Relaxed structures from a DFT study of an adlayer of Al(CH3) on Ru(10-15)

They can include metastable forms and reference structures, such as a clean host or a free molecule. Learned potentials proposed many of the starting structures, and made any amorphous part.

A slab (Al14C14H42Ru80), relaxed in rev-vdW-DF2 with the first 40 atoms held:
150
Lattice="12.5651 0 0 -1.1695 10.7792 0 0 0 25" pbc="T T F"
Ru 6.883 0.747 6
Ru 6.591 3.442 6
Ru 6.299 6.136 6
Ru 6.006 8.831 6
Ru 0.308 0.034 6.134
Ru 0.016 2.728 6.134
Ru -0.276 5.423 6.134
Ru -0.569 8.118 6.134
Ru 4.544 1.856 6.803
Ru 4.252 4.551 6.803
Ru 3.96 7.246 6.803
Ru 3.667 9.941 6.803
Ru 10.535 1.143 6.937
Ru 10.242 3.838 6.937
Ru 9.95 6.533 6.937
Ru 9.657 9.227 6.937
Ru 2.498 0.271 7.607
Ru 2.205 2.966 7.607
Ru 1.913 5.661 7.607
Ru 1.621 8.355 7.607
Ru 8.196 2.252 7.741
Ru 7.903 4.947 7.741
Ru 7.611 7.642 7.741
Ru 7.318 10.337 7.741
Ru 0.159 1.381 8.411
Ru -0.134 4.075 8.411
Ru -0.426 6.77 8.411
Ru -0.718 9.465 8.411
Ru 6.149 0.667 8.544
Ru 5.857 3.362 8.544
Ru 5.564 6.057 8.544
Ru 5.272 8.752 8.544
Ru 10.385 2.49 9.214
Ru 10.092 5.185 9.214
Ru 9.8 7.88 9.214
Ru 9.508 10.574 9.214
Ru 3.81 1.777 9.348
Ru 3.518 4.471 9.348
Ru 3.225 7.166 9.348
Ru 2.933 9.861 9.348
Ru 8.338 0.902 10.013
Ru 8.023 3.595 10.015
Ru 7.752 6.296 10.017
Ru 7.456 8.991 10.01
Ru 1.468 2.879 10.137
Ru 1.169 5.584 10.139
Ru 0.86 8.283 10.13
Ru 1.748 0.188 10.165
Ru 5.997 2.021 10.789
Ru 5.705 4.702 10.782
Ru 5.408 7.406 10.761
Ru 5.116 10.101 10.762
Ru 11.97 1.289 10.935
Ru 11.659 3.995 10.882
Ru 11.374 6.695 10.938
Ru 11.095 9.377 10.967
Ru 3.92 0.435 11.586
Ru 3.639 3.115 11.598
Ru 3.335 5.815 11.567
Ru 3.019 8.506 11.567
Ru 9.589 2.413 11.732
Ru 9.31 5.08 11.721
Ru 9.02 7.811 11.73
Ru 8.723 10.479 11.739
Ru 1.288 4.233 12.383
Ru 1.006 6.933 12.392
Ru 7.54 0.802 12.499
Ru 1.606 1.575 12.505
Ru 6.929 6.224 12.495
Ru 6.643 8.901 12.524
Ru 0.743 9.593 12.498
Ru 7.265 3.515 12.551
Ru 11.853 2.707 13.097
Ru 11.59 5.319 13.134
Ru 4.665 7.354 13.239
Ru 4.39 9.985 13.233
Ru 11.01 10.749 13.22
Ru 5.265 1.895 13.35
Ru 4.955 4.663 13.339
Ru 11.304 7.987 13.263
Al 10.012 1.096 13.937
Al 9.291 6.454 13.879
Al 9.736 3.787 14.078
Al 2.634 5.735 14.115
Al 9.129 9.171 14.057
Al 3.236 0.363 14.199
Al 3.038 3.068 14.261
Al 2.528 8.476 14.272
Al 0.318 1.586 15.021
Al -0.627 9.466 15.144
Al 5.881 3.351 15.233
Al 6.167 0.452 15.269
Al 5.485 6.226 15.28
Al 11.694 6.522 15.338
H 8.011 1.775 15.351
H 7.569 5.336 15.39
H 7.415 7.167 15.406
H 7.112 10.744 15.372
C 8.741 0.96 15.474
C 8.093 6.299 15.489
H 0.741 4.919 15.568
H 1.052 6.74 15.727
C 1.477 5.716 15.774
C 8.676 9.109 16.027
C 9.478 3.725 16.057
C 2.882 0.347 16.191
C 3.021 3.338 16.283
C 2.675 8.279 16.276
H 7.614 9.018 16.297
H 10.155 2.958 16.444
H 8.479 3.515 16.44
H 9.145 1.028 16.494
H 3.473 4.311 16.515
H 9.798 4.68 16.479
H 8.526 6.33 16.496
H 3.208 7.348 16.485
H 9.203 8.262 16.479
H 9.066 10.019 16.503
H 3.846 0.625 16.642
H 2.167 1.074 16.584
H 3.321 9.098 16.61
H 1.454 10.162 16.619
H 3.64 2.571 16.76
H 2.045 3.316 16.779
H 1.844 5.615 16.802
C -0.071 2.107 16.903
H 1.774 8.278 16.903
H -0.256 3.19 16.957
C -0.743 9.466 17.141
H 11.558 1.597 17.189
C 6.303 3.387 17.186
C 5.395 6.565 17.234
H 5.444 9.653 17.221
C 5.152 10.714 17.186
C 11.374 6.279 17.283
H 5.237 7.636 17.423
H 10.896 8.966 17.446
H 6.885 2.515 17.509
H 6.854 4.284 17.494
H 11.512 5.22 17.548
H -0.778 10.494 17.521
H 10.385 6.594 17.649
H 7.124 0.502 17.676
H 0.682 1.854 17.661
H 5.353 3.378 17.741
H 4.573 6.02 17.726
H 6.334 6.273 17.724
H 0.087 8.961 17.651
H 5.409 0.047 17.789
H -0.436 6.851 17.841

A slab (Al14C14H42Ru80), relaxed in rev-vdW-DF2 with the first 40 atoms held:
150
Lattice="12.5651 0 0 -1.1695 10.7792 0 0 0 25" pbc="T T F"
Ru 6.883 0.747 6
Ru 6.591 3.442 6
Ru 6.299 6.136 6
Ru 6.006 8.831 6
Ru 0.308 0.034 6.134
Ru 0.016 2.728 6.134
Ru -0.276 5.423 6.134
Ru -0.569 8.118 6.134
Ru 4.544 1.856 6.803
Ru 4.252 4.551 6.803
Ru 3.96 7.246 6.803
Ru 3.667 9.941 6.803
Ru 10.535 1.143 6.937
Ru 10.242 3.838 6.937
Ru 9.95 6.533 6.937
Ru 9.657 9.227 6.937
Ru 2.498 0.271 7.607
Ru 2.205 2.966 7.607
Ru 1.913 5.661 7.607
Ru 1.621 8.355 7.607
Ru 8.196 2.252 7.741
Ru 7.903 4.947 7.741
Ru 7.611 7.642 7.741
Ru 7.318 10.337 7.741
Ru 0.159 1.381 8.411
Ru -0.134 4.075 8.411
Ru -0.426 6.77 8.411
Ru -0.718 9.465 8.411
Ru 6.149 0.667 8.544
Ru 5.857 3.362 8.544
Ru 5.564 6.057 8.544
Ru 5.272 8.752 8.544
Ru 10.385 2.49 9.214
Ru 10.092 5.185 9.214
Ru 9.8 7.88 9.214
Ru 9.508 10.574 9.214
Ru 3.81 1.777 9.348
Ru 3.518 4.471 9.348
Ru 3.225 7.166 9.348
Ru 2.933 9.861 9.348
Ru 8.335 0.904 10.011
Ru 8.033 3.6 10.002
Ru 7.753 6.296 10.012
Ru 7.452 8.988 10.002
Ru 1.464 2.887 10.124
Ru 0.863 8.274 10.148
Ru 1.75 0.189 10.153
Ru 1.163 5.582 10.154
Ru 6 2.028 10.762
Ru 5.71 4.704 10.765
Ru 5.408 7.407 10.759
Ru 5.114 10.097 10.759
Ru 11.96 1.288 10.924
Ru 11.391 6.689 10.941
Ru 11.665 3.987 10.952
Ru 11.095 9.378 10.968
Ru 3.924 0.447 11.594
Ru 3.618 3.123 11.645
Ru 3.341 5.8 11.591
Ru 3.021 8.516 11.571
Ru 9.59 2.426 11.717
Ru 9.315 5.074 11.716
Ru 9.021 7.816 11.719
Ru 8.733 10.468 11.712
Ru 1.58 1.564 12.347
Ru 1.294 4.212 12.434
Ru 1.053 6.932 12.435
Ru 7.505 0.808 12.483
Ru 7.284 3.519 12.497
Ru 6.922 6.221 12.487
Ru 6.643 8.902 12.518
Ru 0.75 9.638 12.526
Ru 11.857 2.604 13.207
Ru 11.583 5.35 13.212
Ru 4.667 7.365 13.227
Ru 11.295 8.009 13.223
Ru 4.39 9.999 13.237
Ru 10.983 10.759 13.219
Ru 5.308 1.936 13.316
Ru 5.007 4.658 13.319
Al 9.815 1.058 13.85
Al 9.297 6.447 13.848
Al 3.245 0.583 14.138
Al 9.752 3.779 14.081
Al 9.177 9.164 14.069
Al 2.733 5.523 14.156
Al 2.487 8.47 14.256
Al 0.285 4.058 14.955
Al -0.297 9.501 14.968
Al 6.127 0.515 15.274
Al 12.106 1.28 15.346
H 7.896 1.74 15.329
H 7.561 5.346 15.322
Al 5.573 6.255 15.256
Al 11.649 6.686 15.308
H 7.453 7.187 15.317
H 6.99 10.689 15.333
Al 5.325 3.336 15.356
C 8.097 6.302 15.44
C 8.611 0.908 15.457
H 2.8 2.485 15.745
C 2.745 1.395 15.906
C 9.241 3.701 16.023
C 8.642 9.091 16.001
C 2.591 5.52 16.157
C 2.686 8.651 16.249
H 7.578 8.946 16.232
H 1.73 1.186 16.28
H 8.176 3.587 16.269
H 3.763 8.495 16.404
H 9.008 0.963 16.478
H 9.773 2.867 16.488
H 9.592 4.617 16.507
H 3.438 6.119 16.508
H 8.501 6.342 16.458
H 9.204 8.288 16.491
H 8.946 10.028 16.47
H 2.689 4.526 16.612
H 1.704 6.005 16.579
H 2.445 9.662 16.601
H 3.423 1.133 16.732
C 0.298 3.859 16.947
H 2.148 7.941 16.884
C -0.169 9.464 16.958
C 6.162 0.131 17.219
C 5.669 6.774 17.185
H 6.087 7.792 17.241
C 11.669 1.108 17.29
H 1.007 3.095 17.297
C 5.387 3.399 17.342
H 11.86 3.576 17.282
C 11.31 6.582 17.264
H 0.387 8.595 17.314
H 11.381 9.39 17.365
H 5.468 9.928 17.374
H 0.308 10.348 17.398
H 11.286 0.113 17.534
H 0.556 4.786 17.462
H 10.872 5.613 17.534
H 10.911 1.839 17.601
H 10.617 7.375 17.577
H 5.175 0.093 17.698
H 6.776 0.881 17.74
H 6.417 3.519 17.713
H 4.798 4.246 17.719
H 6.382 6.108 17.695
H 4.981 2.479 17.783
H 4.733 6.772 17.759
H -0.015 1.276 17.923
H -0.343 6.701 17.867

A slab (Al16C16H48Ru80), relaxed in rev-vdW-DF2 with the first 40 atoms held:
160
Lattice="12.5651 0 0 -1.1695 10.7792 0 0 0 25" pbc="T T F"
Ru 6.883 0.747 6
Ru 6.591 3.442 6
Ru 6.299 6.136 6
Ru 6.006 8.831 6
Ru 0.308 0.034 6.134
Ru 0.016 2.728 6.134
Ru -0.276 5.423 6.134
Ru -0.569 8.118 6.134
Ru 4.544 1.856 6.803
Ru 4.252 4.551 6.803
Ru 3.96 7.246 6.803
Ru 3.667 9.941 6.803
Ru 10.535 1.143 6.937
Ru 10.242 3.838 6.937
Ru 9.95 6.533 6.937
Ru 9.657 9.227 6.937
Ru 2.498 0.271 7.607
Ru 2.205 2.966 7.607
Ru 1.913 5.661 7.607
Ru 1.621 8.355 7.607
Ru 8.196 2.252 7.741
Ru 7.903 4.947 7.741
Ru 7.611 7.642 7.741
Ru 7.318 10.337 7.741
Ru 0.159 1.381 8.411
Ru -0.134 4.075 8.411
Ru -0.426 6.77 8.411
Ru -0.718 9.465 8.411
Ru 6.149 0.667 8.544
Ru 5.857 3.362 8.544
Ru 5.564 6.057 8.544
Ru 5.272 8.752 8.544
Ru 10.385 2.49 9.214
Ru 10.092 5.185 9.214
Ru 9.8 7.88 9.214
Ru 9.508 10.574 9.214
Ru 3.81 1.777 9.348
Ru 3.518 4.471 9.348
Ru 3.225 7.166 9.348
Ru 2.933 9.861 9.348
Ru 8.325 0.904 10.009
Ru 8.03 3.596 10.004
Ru 7.738 6.293 10.011
Ru 7.444 8.989 9.991
Ru 1.458 2.881 10.131
Ru 1.16 5.582 10.143
Ru 0.871 8.28 10.13
Ru 1.745 0.185 10.154
Ru 5.992 2.022 10.771
Ru 5.7 4.706 10.772
Ru 5.408 7.412 10.767
Ru 5.118 10.097 10.771
Ru 11.378 6.672 10.937
Ru 11.968 1.298 10.951
Ru 11.668 3.985 10.968
Ru 11.09 9.373 10.961
Ru 3.915 0.427 11.567
Ru 3.618 3.127 11.591
Ru 3.325 5.822 11.558
Ru 3.038 8.519 11.595
Ru 9.608 2.402 11.706
Ru 9.316 5.096 11.695
Ru 9.01 7.802 11.708
Ru 8.724 10.48 11.709
Ru 1.591 1.569 12.418
Ru 1.291 4.223 12.411
Ru 0.993 6.936 12.383
Ru 7.532 0.829 12.483
Ru 6.938 6.213 12.485
Ru 6.695 8.91 12.543
Ru 0.726 9.591 12.508
Ru 7.26 3.526 12.571
Ru 11.258 7.982 13.217
Ru 10.981 10.728 13.214
Ru 5.226 1.937 13.302
Ru 11.888 2.643 13.269
Ru 4.918 4.666 13.306
Ru 11.568 5.326 13.255
Ru 4.661 7.321 13.296
Ru 4.388 10.061 13.298
Al 9.88 1.061 13.876
Al 9.562 3.755 13.92
Al 9.257 6.449 13.861
Al 9.051 9.155 14.025
Al 3.183 0.399 14.117
Al 2.55 5.785 14.087
Al 2.968 3.107 14.245
Al 2.528 8.516 14.253
Al 6.223 3.432 15.013
Al 5.77 8.809 14.986
Al -0.311 9.431 14.989
Al 12.267 1.192 15.323
Al 5.745 0.638 15.4
H 7.911 1.733 15.393
Al 5.099 6.024 15.405
Al 11.541 6.725 15.389
H 7.358 7.014 15.432
C 8.688 0.965 15.493
Al 11.681 3.93 15.463
H 7.643 5.266 15.464
C 8.134 6.24 15.506
H 7.038 10.762 15.456
H 1.031 6.961 15.784
H 8.565 3.475 15.89
H 1.046 5.158 15.937
C 1.663 6.055 15.869
C 9.627 3.688 16.048
C 8.988 9.124 16.02
C 2.846 0.549 16.096
C 2.99 3.401 16.234
C 2.843 8.541 16.24
H 10.049 9.009 16.239
H 1.877 1.015 16.337
H 3.517 7.7 16.408
H 3.422 9.441 16.448
H 9.14 1.068 16.488
H 3.017 4.456 16.495
H 8.618 6.341 16.485
H 8.472 8.307 16.512
H 8.667 10.049 16.493
H 3.572 1.207 16.573
H 3.944 2.981 16.58
H 1.73 10.388 16.628
H 9.938 2.836 16.661
H 9.604 4.586 16.668
H 2.197 2.945 16.831
H 2.195 6.156 16.823
C 6.693 3.501 16.979
H 2.061 8.471 16.997
C 6.143 8.816 16.961
C -0.249 9.217 17.015
C 11.856 1.003 17.272
H 7.318 2.666 17.31
H 7.191 4.43 17.276
C 10.97 6.62 17.318
H 6.723 7.946 17.285
H 0.367 8.371 17.336
H 6.69 9.708 17.282
C 5.74 0.658 17.405
C -0.21 3.945 17.38
C 4.971 5.987 17.404
H 11.329 9.05 17.448
H 5.753 3.445 17.54
H 10.235 7.406 17.532
H 5.192 8.792 17.5
H 0.151 10.108 17.503
H 10.304 10.775 17.459
H 11.095 1.714 17.614
H 0.551 3.185 17.575
H 10.528 5.669 17.623
H 0.212 4.901 17.699
H 4.504 5.056 17.745
H 6.76 0.699 17.81
H 5.196 1.529 17.793
H 4.387 6.821 17.811
H 4.083 10.548 17.822
H 0.169 1.152 17.915
H 5.969 6.043 17.859
H 11.504 3.726 18.041
H -0.737 6.78 17.983

A slab (Al16C16H48Ru80), relaxed in rev-vdW-DF2 with the first 40 atoms held:
160
Lattice="12.5651 0 0 -1.1695 10.7792 0 0 0 25" pbc="T T F"
Ru 6.883 0.747 6
Ru 6.591 3.442 6
Ru 6.299 6.136 6
Ru 6.006 8.831 6
Ru 0.308 0.034 6.134
Ru 0.016 2.728 6.134
Ru -0.276 5.423 6.134
Ru -0.569 8.118 6.134
Ru 4.544 1.856 6.803
Ru 4.252 4.551 6.803
Ru 3.96 7.246 6.803
Ru 3.667 9.941 6.803
Ru 10.535 1.143 6.937
Ru 10.242 3.838 6.937
Ru 9.95 6.533 6.937
Ru 9.657 9.227 6.937
Ru 2.498 0.271 7.607
Ru 2.205 2.966 7.607
Ru 1.913 5.661 7.607
Ru 1.621 8.355 7.607
Ru 8.196 2.252 7.741
Ru 7.903 4.947 7.741
Ru 7.611 7.642 7.741
Ru 7.318 10.337 7.741
Ru 0.159 1.381 8.411
Ru -0.134 4.075 8.411
Ru -0.426 6.77 8.411
Ru -0.718 9.465 8.411
Ru 6.149 0.667 8.544
Ru 5.857 3.362 8.544
Ru 5.564 6.057 8.544
Ru 5.272 8.752 8.544
Ru 10.385 2.49 9.214
Ru 10.092 5.185 9.214
Ru 9.8 7.88 9.214
Ru 9.508 10.574 9.214
Ru 3.81 1.777 9.348
Ru 3.518 4.471 9.348
Ru 3.225 7.166 9.348
Ru 2.933 9.861 9.348
Ru 8.325 0.905 10.009
Ru 8.028 3.599 9.995
Ru 7.74 6.294 10.009
Ru 7.443 8.988 9.995
Ru 1.457 2.888 10.134
Ru 0.872 8.278 10.135
Ru 1.746 0.185 10.153
Ru 1.162 5.575 10.153
Ru 5.992 2.025 10.767
Ru 5.701 4.707 10.769
Ru 5.407 7.415 10.767
Ru 5.117 10.097 10.77
Ru 11.967 1.286 10.925
Ru 11.382 6.676 10.925
Ru 11.67 3.982 10.964
Ru 11.085 9.371 10.964
Ru 3.916 0.432 11.566
Ru 3.623 3.133 11.597
Ru 3.331 5.822 11.566
Ru 3.038 8.522 11.597
Ru 9.596 2.41 11.71
Ru 9.308 5.09 11.704
Ru 9.012 7.799 11.71
Ru 8.723 10.48 11.704
Ru 1.591 1.558 12.388
Ru 1.006 6.947 12.389
Ru 7.525 0.83 12.482
Ru 7.268 3.527 12.546
Ru 1.294 4.207 12.499
Ru 6.94 6.22 12.482
Ru 6.683 8.917 12.546
Ru 0.709 9.597 12.498
Ru 11.858 2.587 13.217
Ru 11.562 5.344 13.223
Ru 11.274 7.977 13.218
Ru 10.978 10.733 13.223
Ru 5.248 1.95 13.303
Ru 4.955 4.681 13.305
Ru 4.663 7.34 13.304
Ru 4.37 10.071 13.305
Al 9.813 1.054 13.868
Al 9.228 6.444 13.868
Al 9.642 3.761 13.985
Al 9.057 9.151 13.985
Al 3.166 0.414 14.097
Al 2.581 5.803 14.098
Al 3.052 3.125 14.245
Al 2.465 8.514 14.244
Al 6.281 3.454 15.022
Al 5.695 8.844 15.022
Al 0.12 4.024 15.059
Al -0.474 9.412 15.064
Al 5.723 0.66 15.41
Al 12.109 1.222 15.37
H 7.907 1.636 15.45
Al 5.141 6.051 15.41
Al 11.524 6.609 15.369
H 7.323 7.028 15.449
C 8.719 0.9 15.543
C 8.133 6.29 15.543
H 7.706 5.286 15.557
H 7.124 10.673 15.558
C 2.59 0.622 16.005
C 9.526 3.657 15.963
C 2.016 6.006 16.011
C 8.943 9.047 15.962
H 1.747 1.329 16.098
H 1.164 6.703 16.111
C 3.274 3.327 16.236
C 2.68 8.721 16.236
H 10.333 2.986 16.259
H 9.745 8.371 16.26
H 4.129 2.679 16.447
H 8.627 3.282 16.43
H 9.731 4.64 16.384
H 1.725 5.051 16.43
H 3.542 8.083 16.45
H 8.041 8.678 16.431
H 9.154 10.028 16.383
H 1.113 10.447 16.416
H 9.209 1.067 16.51
H 3.6 4.342 16.454
H 8.623 6.457 16.511
H 2.993 9.739 16.456
H 3.341 0.98 16.714
H 2.77 6.379 16.708
H 2.496 3.074 16.958
C 6.616 3.533 17.011
H 1.903 8.458 16.956
C 6.031 8.924 17.012
C 0.114 3.831 17.084
C -0.476 9.219 17.09
C 11.698 1.051 17.331
H 7.165 4.43 17.314
C 11.113 6.437 17.33
H 6.579 9.822 17.314
C 5.626 0.708 17.416
H 7.176 2.667 17.38
H 0.78 3.038 17.439
H 11.678 3.589 17.446
C 5.046 6.099 17.416
H 6.592 8.059 17.38
H 0.189 8.425 17.443
H 5.654 3.539 17.533
H 5.069 8.929 17.534
H 11.088 8.978 17.453
H 11.342 0.05 17.588
H 0.417 4.748 17.597
H 10.758 5.436 17.587
H -0.171 10.135 17.603
H 10.931 1.765 17.657
H 10.346 7.151 17.656
H 6.634 0.759 17.849
H 5.072 1.579 17.785
H 4.561 5.207 17.828
H 6.054 6.149 17.848
H 4.493 6.971 17.785
H 3.973 10.594 17.827
H 0.025 1.237 17.942
H -0.56 6.623 17.943

A slab (Al16C16H48Ru80), relaxed in rev-vdW-DF2 with the first 40 atoms held:
160
Lattice="12.5651 0 0 -1.1695 10.7792 0 0 0 25" pbc="T T F"
Ru 6.883 0.747 6
Ru 6.591 3.442 6
Ru 6.299 6.136 6
Ru 6.006 8.831 6
Ru 0.308 0.034 6.134
Ru 0.016 2.728 6.134
Ru -0.276 5.423 6.134
Ru -0.569 8.118 6.134
Ru 4.544 1.856 6.803
Ru 4.252 4.551 6.803
Ru 3.96 7.246 6.803
Ru 3.667 9.941 6.803
Ru 10.535 1.143 6.937
Ru 10.242 3.838 6.937
Ru 9.95 6.533 6.937
Ru 9.657 9.227 6.937
Ru 2.498 0.271 7.607
Ru 2.205 2.966 7.607
Ru 1.913 5.661 7.607
Ru 1.621 8.355 7.607
Ru 8.196 2.252 7.741
Ru 7.903 4.947 7.741
Ru 7.611 7.642 7.741
Ru 7.318 10.337 7.741
Ru 0.159 1.381 8.411
Ru -0.134 4.075 8.411
Ru -0.426 6.77 8.411
Ru -0.718 9.465 8.411
Ru 6.149 0.667 8.544
Ru 5.857 3.362 8.544
Ru 5.564 6.057 8.544
Ru 5.272 8.752 8.544
Ru 10.385 2.49 9.214
Ru 10.092 5.185 9.214
Ru 9.8 7.88 9.214
Ru 9.508 10.574 9.214
Ru 3.81 1.777 9.348
Ru 3.518 4.471 9.348
Ru 3.225 7.166 9.348
Ru 2.933 9.861 9.348
Ru 8.326 0.904 10.01
Ru 8.027 3.597 9.997
Ru 7.74 6.295 10.008
Ru 7.443 8.989 9.99
Ru 1.458 2.889 10.136
Ru 0.872 8.276 10.133
Ru 1.746 0.185 10.152
Ru 1.161 5.575 10.157
Ru 5.99 2.024 10.77
Ru 5.701 4.707 10.768
Ru 5.406 7.415 10.766
Ru 5.116 10.097 10.772
Ru 11.965 1.285 10.924
Ru 11.383 6.675 10.921
Ru 11.672 3.983 10.966
Ru 11.085 9.369 10.961
Ru 3.914 0.432 11.566
Ru 3.622 3.134 11.601
Ru 3.33 5.823 11.569
Ru 3.036 8.524 11.597
Ru 9.597 2.408 11.71
Ru 9.31 5.088 11.7
Ru 9.01 7.803 11.706
Ru 8.724 10.477 11.706
Ru 1.583 1.556 12.38
Ru 1.002 6.948 12.392
Ru 7.529 0.833 12.483
Ru 7.263 3.527 12.548
Ru 1.3 4.205 12.518
Ru 6.941 6.223 12.479
Ru 6.697 8.92 12.544
Ru 0.707 9.594 12.501
Ru 11.861 2.585 13.214
Ru 11.559 5.349 13.223
Ru 11.247 7.969 13.217
Ru 10.972 10.723 13.219
Ru 5.245 1.948 13.312
Ru 4.965 4.694 13.303
Ru 4.662 7.346 13.302
Ru 4.374 10.069 13.305
Al 9.835 1.052 13.877
Al 9.209 6.436 13.855
Al 9.647 3.754 13.98
Al 9.047 9.147 14.035
Al 3.176 0.418 14.092
Al 2.577 5.818 14.111
Al 3.104 3.162 14.267
Al 2.488 8.527 14.255
Al 6.235 3.448 15.046
Al 0.134 4.048 15.044
Al 5.802 8.846 14.976
Al -0.35 9.365 15.006
Al 5.752 0.637 15.405
Al 12.179 1.206 15.356
H 7.956 1.803 15.427
Al 5.149 6.083 15.408
Al 11.439 6.615 15.389
H 8.143 0.026 15.492
C 8.676 0.981 15.514
H 7.664 5.235 15.467
C 8.136 6.217 15.534
H 7.358 6.995 15.512
H 1.747 1.755 15.8
C 2.355 0.838 15.887
C 9.561 3.651 15.958
C 2.078 6.027 16.045
C 9.011 9.102 16.032
H 1.169 6.645 16.142
C 2.632 8.846 16.242
H 1.698 0.052 16.255
H 10.206 2.831 16.275
C 3.34 3.366 16.263
H 10.013 4.577 16.305
H 10.078 9.074 16.259
H 3.666 8.524 16.424
H 9.165 1.07 16.493
H 4.089 2.608 16.509
H 8.615 3.54 16.472
H 3.797 4.333 16.465
H 1.897 5.081 16.539
H 8.64 6.272 16.506
H 8.569 8.238 16.516
H 2.586 9.906 16.492
H 8.611 9.993 16.51
H 3.023 1.01 16.742
H 2.837 6.527 16.65
H 2.521 3.245 16.977
C 6.589 3.512 17.035
H 2.009 8.323 16.962
C 6.185 8.935 16.953
C -0.221 9.064 17.039
C 0.103 3.876 17.061
H 6.697 9.857 17.245
C 11.798 0.98 17.305
H 7.09 4.436 17.344
C 10.971 6.485 17.347
H 0.19 8.079 17.272
H 6.803 8.1 17.295
C 5.609 0.646 17.401
H 7.198 2.671 17.381
H 0.743 3.072 17.443
H 11.65 3.654 17.389
C 5.079 6.166 17.412
H 5.248 8.894 17.516
H 11.37 9.117 17.532
H 10.198 10.774 17.505
H 5.635 3.463 17.569
H 0.407 4.797 17.567
H 10.444 5.565 17.622
H 10.33 7.332 17.622
H 0.43 9.773 17.566
H 11.097 1.729 17.694
H 4.506 7.039 17.749
H 4.98 1.462 17.779
H 6.088 6.253 17.838
H 4.019 10.484 17.769
H 6.6 0.766 17.861
H 0.157 1.065 17.897
H 4.613 5.28 17.857
H -0.704 6.53 17.987

A slab (Al16C16H48Ru80), relaxed in rev-vdW-DF2 with the first 40 atoms held:
160
Lattice="12.5651 0 0 -1.1695 10.7792 0 0 0 25" pbc="T T F"
Ru 6.883 0.747 6
Ru 6.591 3.442 6
Ru 6.299 6.136 6
Ru 6.006 8.831 6
Ru 0.308 0.034 6.134
Ru 0.016 2.728 6.134
Ru -0.276 5.423 6.134
Ru -0.569 8.118 6.134
Ru 4.544 1.856 6.803
Ru 4.252 4.551 6.803
Ru 3.96 7.246 6.803
Ru 3.667 9.941 6.803
Ru 10.535 1.143 6.937
Ru 10.242 3.838 6.937
Ru 9.95 6.533 6.937
Ru 9.657 9.227 6.937
Ru 2.498 0.271 7.607
Ru 2.205 2.966 7.607
Ru 1.913 5.661 7.607
Ru 1.621 8.355 7.607
Ru 8.196 2.252 7.741
Ru 7.903 4.947 7.741
Ru 7.611 7.642 7.741
Ru 7.318 10.337 7.741
Ru 0.159 1.381 8.411
Ru -0.134 4.075 8.411
Ru -0.426 6.77 8.411
Ru -0.718 9.465 8.411
Ru 6.149 0.667 8.544
Ru 5.857 3.362 8.544
Ru 5.564 6.057 8.544
Ru 5.272 8.752 8.544
Ru 10.385 2.49 9.214
Ru 10.092 5.185 9.214
Ru 9.8 7.88 9.214
Ru 9.508 10.574 9.214
Ru 3.81 1.777 9.348
Ru 3.518 4.471 9.348
Ru 3.225 7.166 9.348
Ru 2.933 9.861 9.348
Ru 8.325 0.905 10.01
Ru 8.028 3.599 9.995
Ru 7.74 6.295 10.009
Ru 7.443 8.988 9.996
Ru 1.457 2.889 10.134
Ru 0.872 8.278 10.135
Ru 1.746 0.185 10.153
Ru 1.162 5.575 10.154
Ru 5.992 2.025 10.767
Ru 5.702 4.707 10.769
Ru 5.406 7.415 10.768
Ru 5.116 10.097 10.77
Ru 11.966 1.286 10.925
Ru 11.382 6.676 10.925
Ru 11.67 3.982 10.963
Ru 11.085 9.371 10.964
Ru 3.916 0.433 11.565
Ru 3.624 3.133 11.597
Ru 3.331 5.822 11.567
Ru 3.038 8.522 11.597
Ru 9.596 2.41 11.709
Ru 9.308 5.09 11.704
Ru 9.012 7.799 11.71
Ru 8.723 10.48 11.704
Ru 1.59 1.558 12.387
Ru 1.007 6.947 12.391
Ru 7.524 0.829 12.482
Ru 7.269 3.527 12.546
Ru 1.295 4.207 12.502
Ru 6.94 6.22 12.482
Ru 6.681 8.917 12.547
Ru 0.707 9.598 12.494
Ru 11.856 2.587 13.216
Ru 11.561 5.343 13.222
Ru 11.275 7.978 13.22
Ru 10.979 10.734 13.224
Ru 5.249 1.949 13.303
Ru 4.959 4.681 13.304
Ru 4.662 7.34 13.305
Ru 4.367 10.07 13.306
Al 9.814 1.055 13.867
Al 9.228 6.444 13.868
Al 9.642 3.762 13.987
Al 9.056 9.151 13.982
Al 3.165 0.412 14.094
Al 2.583 5.803 14.102
Al 3.058 3.125 14.243
Al 2.457 8.512 14.243
Al 6.291 3.45 15.019
Al 0.142 4.029 15.047
Al 5.687 8.846 15.025
Al -0.498 9.41 15.076
Al 5.717 0.658 15.411
Al 12.108 1.232 15.371
Al 5.153 6.051 15.408
Al 11.525 6.603 15.368
H 7.329 7.058 15.446
C 8.725 0.891 15.545
H 7.907 1.621 15.454
C 8.125 6.304 15.541
H 7.681 5.306 15.552
H 7.138 10.662 15.559
C 2.559 0.635 15.992
C 9.523 3.661 15.965
C 2.047 5.992 16.025
C 8.947 9.05 15.96
H 1.738 1.371 16.064
H 1.175 6.658 16.145
C 3.304 3.313 16.232
C 2.648 8.731 16.236
H 10.363 3.029 16.256
H 9.711 8.334 16.264
H 4.142 2.641 16.432
H 8.645 3.239 16.432
H 3.665 4.319 16.443
H 9.681 4.65 16.392
H 8.027 8.739 16.436
H 9.214 10.023 16.369
H 1.039 10.469 16.389
H 9.219 1.061 16.51
H 1.803 5.032 16.46
H 8.614 6.461 16.511
H 3.527 8.119 16.458
H 2.927 9.758 16.463
H 3.301 0.962 16.726
H 2.808 6.401 16.694
H 1.871 8.442 16.945
H 2.529 3.085 16.966
C 6.625 3.524 17.009
C 6.022 8.928 17.015
C 0.138 3.837 17.07
C -0.5 9.218 17.104
C 11.695 1.068 17.333
H 7.18 4.418 17.312
C 11.117 6.426 17.328
H 6.559 9.833 17.318
C 5.611 0.704 17.417
H 7.181 2.655 17.376
H 0.807 3.047 17.425
H 11.705 3.593 17.435
C 5.062 6.099 17.415
H 6.593 8.068 17.383
H 5.664 3.534 17.53
H 0.161 8.421 17.457
H 5.061 8.923 17.538
H 11.062 8.982 17.464
H 11.334 0.072 17.6
H 0.438 4.757 17.578
H 10.765 5.421 17.577
H -0.191 10.132 17.62
H 10.933 1.789 17.654
H 10.348 7.136 17.658
H 5.055 1.573 17.788
H 4.577 5.208 17.83
H 6.071 6.151 17.845
H 4.508 6.971 17.783
H 3.959 10.587 17.823
H 6.617 0.756 17.853
H 0.025 1.254 17.942
H -0.557 6.611 17.943
